Relaxed surfaces of Li3WO6Nb2 (P-1)

Miller indices refer to the conventional cell with roughly a = 5.8 Å, b = 5.8 Å, c = 15.8 Å, alpha = 95.3°, beta = 84.8°, gamma = 120.0°. A slab's termination, or an adsorbate's site, needn't be the most stable one. Unless it was free, the lattice is the bulk crystal's, which may come from another functional.

A (001) slab (12 Li, 8 Nb, 24 O and 4 W atoms), relaxed in r2SCAN with the first 20 atoms held:
48
Lattice="5.78 0 0 2.9263 4.9998 0 0 0 30.461" pbc="T T F"
Li 2.941 3.298 12.549
Li 1.451 0.818 12.603
Li 4.35 0.829 12.563
Li 5.835 3.306 12.638
O 2.919 1.648 13.88
O 5.805 1.642 13.867
O 4.37 4.142 13.876
O 7.279 4.149 13.881
Nb 1.479 2.479 15.203
Nb 4.366 2.478 15.204
Nb 2.94 4.978 15.205
Nb 5.831 4.979 15.202
O 2.917 1.645 16.532
O 5.807 1.646 16.53
O 4.38 4.145 16.531
O 7.269 4.145 16.532
Li 1.461 0.811 17.817
Li 4.351 0.811 17.817
Li 2.924 3.311 17.817
Li 5.814 3.311 17.817
Li 8.565 4.819 7.747
O 5.859 3.36 8.538
O 1.345 0.689 8.614
O 4.393 0.826 8.841
O 2.895 3.289 8.986
W 5.961 1.827 9.909
W 4.568 4.127 9.948
W 2.742 1.451 10.01
W 7.056 4.144 10.039
O 0.012 0.009 11.1
O 4.33 2.412 11.201
O 1.523 2.527 11.395
O 5.769 4.942 11.496
O 1.477 2.483 19.112
O 4.348 2.482 19.112
O 2.93 4.966 19.112
O 5.821 4.977 19.134
Nb 5.797 1.644 20.409
Nb 2.907 1.651 20.456
Nb 4.364 4.14 20.455
Nb 7.267 4.14 20.456
O 5.786 0.019 21.767
O 4.394 2.457 21.767
O 7.211 2.455 21.767
O 5.822 4.977 21.841
Li 1.441 0.819 22.85
Li 4.361 0.819 22.852
Li 5.808 3.293 22.851

A (001) slab (12 Li, 8 Nb, 24 O and 4 W atoms), relaxed in r2SCAN:
48
Lattice="5.78 0 0 2.9263 4.9998 0 0 0 30.4926" pbc="T T F"
W 2.687 1.763 7.765
W 4.152 4.267 7.765
O 1.461 2.479 8.734
O 4.341 2.481 8.729
O 2.923 4.979 8.734
O 5.803 4.981 8.734
Li 4.374 0.792 9.868
Li 5.837 3.29 9.867
Li 1.45 0.814 10.132
Li 2.91 3.317 10.13
O 2.91 1.646 11.303
O 5.812 1.639 11.307
O 4.373 4.146 11.303
O 7.275 4.14 11.308
Nb 1.476 2.477 12.637
Nb 4.369 2.475 12.627
Nb 2.939 4.977 12.637
Nb 5.832 4.975 12.628
O 2.919 1.642 13.959
O 5.805 1.644 13.962
O 4.382 4.142 13.959
O 7.268 4.144 13.962
Li 1.461 0.811 15.246
Li 4.351 0.811 15.246
Li 2.924 3.311 15.246
Li 5.814 3.311 15.246
O 1.466 2.48 16.534
O 4.36 2.478 16.531
O 2.929 4.98 16.534
O 5.823 4.978 16.531
Nb 2.909 1.645 17.855
Nb 5.796 1.647 17.865
Nb 4.372 4.145 17.855
Nb 7.259 4.147 17.865
O 1.475 2.477 19.189
O 4.353 2.483 19.185
O 2.938 4.977 19.189
O 5.816 4.983 19.185
Li 1.472 0.808 20.361
Li 2.938 3.305 20.362
Li 4.327 0.83 20.625
Li 5.791 3.332 20.626
O 2.925 1.643 21.758
O 5.825 1.641 21.758
O 4.387 4.143 21.759
O 7.287 4.141 21.763
W 1.696 2.356 22.728
W 3.161 4.859 22.727

A (1-11) slab (36 Li, 24 Nb, 72 O and 12 W atoms), relaxed in r2SCAN with the first 80 atoms held:
144
Lattice="5.78 0 0 -2.856 16.0396 0 0 0 31.3538" pbc="T T F"
Nb -0.053 1.182 11.734
Nb 2.838 1.179 11.732
W 1.228 6.489 11.972
W 4.477 6.455 12.043
Li -1.465 14.491 12.008
Li 1.425 14.491 12.008
Nb -0.022 11.761 12.282
Nb 2.867 11.764 12.284
O 0.001 4.842 12.445
O 2.834 5.216 12.629
O -1.483 10.29 12.828
O 1.426 10.297 12.821
Li 1.401 3.552 13.091
Li 4.281 3.589 13.109
O -0.032 15.579 13.09
O 2.859 15.576 13.089
Li 2.869 8.819 13.379
Li -0.017 8.907 13.39
O -1.472 12.889 13.372
O 1.417 12.891 13.372
O -0.068 2.131 13.639
O 2.826 2.145 13.636
O 1.443 7.507 13.857
O 4.247 7.344 13.959
Nb 1.372 0.665 14.18
Nb 4.266 0.664 14.178
W 0.073 5.954 14.257
Li -0.039 13.975 14.454
Li 2.851 13.975 14.454
W 2.706 5.957 14.651
Nb -1.487 11.247 14.73
Nb 1.406 11.246 14.728
O 4.312 4.567 14.949
O 1.335 4.404 15.051
O -0.047 9.766 15.272
O 2.846 9.78 15.268
Li 2.796 3.004 15.518
Li -0.09 3.092 15.529
O -1.494 15.06 15.535
O 1.395 15.061 15.535
Li 4.278 8.322 15.798
Li 1.378 8.359 15.817
O -0.046 12.372 15.818
O 2.844 12.374 15.819
O 1.353 1.614 16.086
O 4.262 1.621 16.08
O -0.056 6.695 16.279
O 2.777 7.07 16.463
Nb 2.801 0.15 16.626
Nb 5.692 0.147 16.624
W 1.551 5.423 16.935
W 4.082 5.456 16.864
Li -1.502 13.459 16.9
Li 1.388 13.459 16.9
Nb -0.059 10.732 17.176
Nb 2.832 10.729 17.174
O 2.855 3.809 17.337
O -0.092 4.184 17.521
O -1.5 9.265 17.713
O 1.371 9.258 17.72
Li 4.254 2.52 17.983
Li 1.355 2.557 18.002
O -0.068 14.544 17.981
O 2.822 14.547 17.982
Li -0.058 7.787 18.271
Li 2.836 7.875 18.282
O -1.51 11.858 18.265
O 1.381 11.857 18.264
O -0.1 1.113 18.528
O 2.786 1.099 18.532
O 4.297 6.475 18.749
O 1.32 6.312 18.851
W 2.926 4.922 19.149
Nb -1.517 15.672 19.07
Nb 1.37 15.672 19.072
Li -0.075 12.943 19.346
Li 2.815 12.943 19.346
W -0.22 4.925 19.543
Nb -1.52 10.214 19.62
Nb 1.367 10.215 19.622
Nb -0.018 12.802 7.453
Nb 2.872 12.803 7.452
O -1.463 11.332 7.894
O 1.429 11.31 7.902
Li 0.026 9.826 8.421
Li 2.894 9.872 8.455
O -1.463 13.945 8.484
O 1.427 13.944 8.484
O -1.398 8.519 8.846
O 1.538 8.268 9.043
W 3.183 7.133 9.485
W -0.125 7.05 9.701
Li -0.021 15.048 9.698
Li 2.87 15.048 9.699
Nb -1.462 12.279 9.815
Nb 1.427 12.277 9.816
O 1.468 5.684 10.102
O 4.288 5.491 10.253
O -0.014 10.808 10.361
O 2.874 10.795 10.371
O 1.389 0.046 10.735
O 4.279 0.046 10.735
Li -0.089 3.927 10.711
Li 2.814 4.068 10.688
Li 1.433 9.388 10.853
Li -1.424 9.465 10.907
O -0.019 13.385 10.919
O 2.871 13.384 10.919
O 1.399 2.622 11.262
O 4.269 2.619 11.274
O 2.855 7.679 11.474
O -0.057 8.125 11.527
O 1.351 3.517 19.739
O 4.196 3.353 19.829
O -0.069 8.778 20.08
O 2.817 8.765 20.092
Li -0.137 2.039 20.415
Li 2.781 2.02 20.418
O -1.519 14.062 20.449
O 1.37 14.061 20.45
Li 1.291 7.403 20.639
Li 4.339 7.463 20.643
O 2.817 11.349 20.619
O -0.073 11.351 20.621
O 1.329 0.611 20.963
O 4.23 0.605 20.969
O -0.185 5.979 21.381
Nb -0.076 15.192 21.536
Nb 2.815 15.191 21.535
W 1.402 4.465 21.557
W 4.027 4.486 21.593
Li -1.52 12.414 21.663
Li 1.371 12.414 21.663
O 2.742 2.982 22.189
O -0.13 3.238 22.211
O 2.707 5.722 22.378
Li 1.333 1.7 22.77
Li 4.176 1.693 22.767
O -0.075 13.555 22.901
O 2.816 13.555 22.902
O 2.782 0.148 23.426
O 5.671 0.156 23.421
Nb -1.52 14.726 23.903
Nb 1.371 14.725 23.903

A (10-1) slab (36 Li, 24 Nb, 72 O and 12 W atoms), relaxed in r2SCAN with the first 62 atoms held:
144
Lattice="5.7932 0 0 1.4611 16.7453 0 0 0 29.0771" pbc="T T F"
Li 1.485 13.594 11.67
Li 4.379 13.556 11.72
O 2.943 15.086 12.019
O 5.828 15.08 12.014
Nb 2.932 5.349 12.065
Nb 5.83 5.347 12.067
Li 1.483 2.609 12.201
Li 4.379 2.609 12.201
Nb 1.495 16.615 12.337
Nb 4.39 16.616 12.335
O 1.484 6.878 12.382
O 4.392 6.884 12.388
Li 2.942 8.37 12.732
Li 5.841 8.408 12.682
O 4.353 10.098 12.98
O 1.406 9.818 13.072
O 1.488 4.392 13.308
O 4.384 4.393 13.307
W 2.713 11.451 13.343
O 2.939 1.694 13.433
O 5.835 1.696 13.431
W 5.898 11.469 13.536
O 1.416 13.116 13.621
O 4.322 12.884 13.709
Li 2.959 14.427 14.025
Li 5.847 14.509 14.026
Nb 1.494 6.217 14.402
Nb 4.393 6.216 14.404
O 4.395 15.944 14.361
O 1.51 15.959 14.362
Li 2.943 3.479 14.539
Li 5.839 3.479 14.539
Nb 1.492 0.742 14.673
Nb 4.392 0.741 14.675
O 5.836 7.745 14.716
O 2.951 7.759 14.716
Li 1.499 9.195 15.051
Li 4.388 9.276 15.053
O 3.024 10.82 15.368
O 5.93 10.588 15.456
W 1.449 12.235 15.541
O 2.947 5.264 15.644
O 5.844 5.262 15.646
W 4.634 12.252 15.735
O 1.501 2.565 15.77
O 4.397 2.566 15.769
O 5.941 13.885 16.005
O 2.994 13.606 16.097
Li 4.405 15.333 16.345
Li 1.505 15.295 16.395
O 1.493 0.074 16.689
O 4.401 0.081 16.695
Nb 2.957 7.087 16.742
Nb 5.851 7.088 16.74
Li 1.506 4.349 16.876
Li 4.403 4.349 16.876
Nb 2.954 1.609 17.012
Nb 5.848 1.611 17.01
O 1.519 8.624 17.063
O 4.404 8.617 17.058
Li 2.968 10.148 17.357
Li 5.861 10.11 17.407
Nb 2.931 3.747 7.398
Nb 5.827 3.749 7.399
O 1.484 5.252 7.68
O 4.378 5.264 7.685
Li 2.9 6.814 8.12
Li 5.802 6.841 8.118
O 1.482 2.745 8.54
O 4.379 2.745 8.54
O 1.436 8.19 8.487
O 4.359 8.404 8.466
W 2.746 9.703 8.949
O 4.304 11.144 8.856
O 1.496 16.575 8.903
O 4.39 16.575 8.9
W 5.86 9.738 8.981
O 1.465 11.327 9.006
Li 5.871 12.844 9.417
Li 2.943 12.857 9.407
Li 2.93 1.586 9.603
Li 5.828 1.586 9.603
Nb 1.482 4.512 9.695
Nb 4.379 4.511 9.697
O 1.492 14.169 9.772
O 4.404 14.158 9.766
Nb 5.838 15.685 9.948
O 2.933 6.029 10.05
Nb 2.945 15.683 9.95
O 5.822 6.034 10.054
Li 1.469 7.449 10.403
Li 4.377 7.476 10.383
O 2.945 8.843 10.8
O 2.93 3.566 10.929
O 5.828 3.566 10.929
O 5.876 8.973 10.85
W 4.308 10.465 10.877
W 1.642 10.511 11.039
O 1.482 0.78 11.088
O 4.378 0.78 11.089
O 3.013 12.095 11.349
O 5.839 11.846 11.458
O 1.497 11.82 17.633
O 4.345 11.564 17.721
O 1.507 6.177 18
O 4.405 6.176 18
O 2.952 3.443 18.133
O 5.849 3.442 18.133
W 3.041 13.182 18.142
W 5.688 13.209 18.068
O 1.495 14.686 18.251
O 4.339 14.838 18.27
Li 5.85 16.207 18.705
Li 2.96 16.285 18.661
O 2.956 0.941 19.034
O 5.841 0.936 19.03
Nb 1.509 7.998 19.109
Nb 4.403 7.998 19.106
Li 2.954 5.196 19.19
Li 5.852 5.197 19.189
O 2.948 9.476 19.332
O 5.859 9.496 19.338
Nb 1.503 2.466 19.381
Nb 4.4 2.466 19.38
Li 1.513 10.924 19.65
Li 4.388 10.878 19.669
O 3.001 12.312 20.07
W 1.687 13.942 20.132
O 5.866 12.574 20.198
W 4.301 13.984 20.165
O 2.956 7.004 20.27
O 5.852 7.011 20.272
O 1.503 4.303 20.517
O 4.401 4.304 20.518
O 2.947 15.528 20.519
O 5.871 15.272 20.571
Li 0.031 0.133 20.939
Li 2.917 0.178 20.946
Li 1.506 6.114 21.203
Li 4.404 6.115 21.202
O 1.505 1.729 21.399
O 4.399 1.717 21.395
Nb 2.953 3.241 21.698
Nb 5.848 3.238 21.697

A (100) slab (36 Li, 24 Nb, 72 O and 12 W atoms), relaxed in r2SCAN with the first 76 atoms held:
144
Lattice="5.7932 0 0 -1.4586 15.7172 0 0 0 31.0471" pbc="T T F"
Li 1.483 0.405 11.686
Li 4.379 0.405 11.686
Li 0.039 10.875 11.961
Li 2.927 10.953 11.987
O 3.011 6.784 12.186
O 0.104 7.032 12.171
Nb 0.037 3.059 12.372
Nb 2.932 3.061 12.371
O 1.48 14.882 12.589
O 4.376 14.885 12.589
O 1.476 12.224 12.734
O 4.384 12.237 12.738
W 4.323 8.331 12.757
W 1.714 8.29 12.947
O 1.484 4.426 13.129
O 4.392 4.431 13.136
O 1.488 1.778 13.273
O 4.384 1.779 13.272
Nb 0.034 13.605 13.491
Nb 2.933 13.603 13.492
O 0.074 9.475 13.695
O 3.021 9.769 13.691
Li 2.942 5.747 13.906
Li 0.048 5.799 13.87
Li 0.046 0.54 14.176
Li 2.943 0.54 14.176
Li 1.485 11.05 14.446
Li 4.379 10.999 14.483
O 1.406 7.029 14.661
O 4.353 7.323 14.658
Nb 1.494 3.195 14.86
Nb 4.393 3.193 14.862
O 0.043 15.019 15.08
O 2.939 15.02 15.08
O 0.035 12.367 15.217
O 2.943 12.371 15.224
W 2.713 8.507 15.406
O 0.043 4.56 15.614
O 2.951 4.574 15.619
W 0.104 8.467 15.596
O 0.051 1.913 15.764
O 2.947 1.915 15.763
Nb 1.495 13.737 15.981
Nb 4.39 13.738 15.98
O 4.322 9.766 16.181
O 1.416 10.014 16.167
Li 1.499 5.845 16.366
Li 4.388 5.922 16.391
Li 1.506 0.675 16.667
Li 4.403 0.675 16.667
Li 2.959 11.145 16.942
Li 0.054 11.223 16.968
O 0.137 7.054 17.167
O 3.024 7.302 17.152
Nb 0.058 3.331 17.352
Nb 2.957 3.329 17.353
O -1.393 15.152 17.57
O 1.502 15.155 17.57
W 1.449 8.601 17.738
O 1.51 12.507 17.719
O 4.395 12.494 17.715
W 4.634 8.56 17.928
O 1.519 4.701 18.117
O 4.404 4.696 18.11
O 1.51 2.049 18.253
O 4.408 2.048 18.254
Nb 0.059 13.873 18.473
Nb 2.953 13.875 18.472
O 2.994 9.745 18.676
O 0.147 10.039 18.672
Li 0.068 6.017 18.887
Li 2.968 6.069 18.851
Li 0.069 0.81 19.157
Li 2.966 0.81 19.157
Li 4.405 11.32 19.427
Li 1.505 11.269 19.464
Nb 0.034 2.821 7.444
Nb 2.932 2.821 7.444
O 1.483 4.191 8.122
O 4.38 4.199 8.131
O 1.482 1.522 8.264
O 4.379 1.521 8.263
Li 0.02 5.624 8.975
Li 2.888 5.652 8.977
Li 0.036 0.245 9.3
Li 2.932 0.245 9.3
O 4.367 7.06 9.694
Li 4.344 10.923 9.748
O 1.417 6.748 9.771
Li 1.431 10.84 9.822
Nb 1.482 2.944 9.858
Nb 4.379 2.94 9.859
O 0.027 14.749 10.155
O 2.923 14.75 10.157
O 0.019 12.113 10.304
O 2.911 12.119 10.298
W 0.021 8.151 10.494
O 0.024 4.295 10.637
O 2.937 4.291 10.628
W 2.622 8.18 10.577
O 0.036 1.67 10.766
O 2.93 1.669 10.766
Nb 1.475 13.48 10.96
Nb 4.372 13.483 10.964
O 4.253 9.6 11.056
Li 1.497 5.597 11.385
Li 4.367 5.623 11.365
O 1.409 9.633 11.41
O 4.31 7.295 19.603
O 1.49 7.598 19.605
Nb 1.511 3.455 19.878
Nb 4.404 3.454 19.874
O 0.063 15.267 20.069
O 2.96 15.266 20.069
O 0.061 12.671 20.204
O 2.964 12.661 20.206
W -0.127 8.776 20.324
O 0.064 4.819 20.53
O 2.947 4.798 20.517
W 3.04 8.715 20.593
O 0.062 2.188 20.684
O 2.96 2.181 20.678
O 1.468 10.02 20.853
Nb 1.513 14 20.981
Nb 4.412 14.003 20.983
Li 4.4 6 21.208
Li 1.492 6.079 21.237
O 4.378 10.215 21.235
Li 1.515 0.995 21.531
Li 4.412 0.996 21.529
O 0.258 7.527 22.035
O 3.081 7.189 22.062
Li 0.346 11.169 22.298
Li 3.086 11.425 22.295
O -1.379 15.456 22.558
O 1.515 15.453 22.557
W 4.444 8.725 22.694
O 1.527 12.792 22.745
O 4.416 12.82 22.764
W 1.939 8.524 23.06
Nb 0.07 14.179 23.401
Nb 2.966 14.188 23.408
O 0.294 9.579 23.487
O 3.018 9.968 23.584
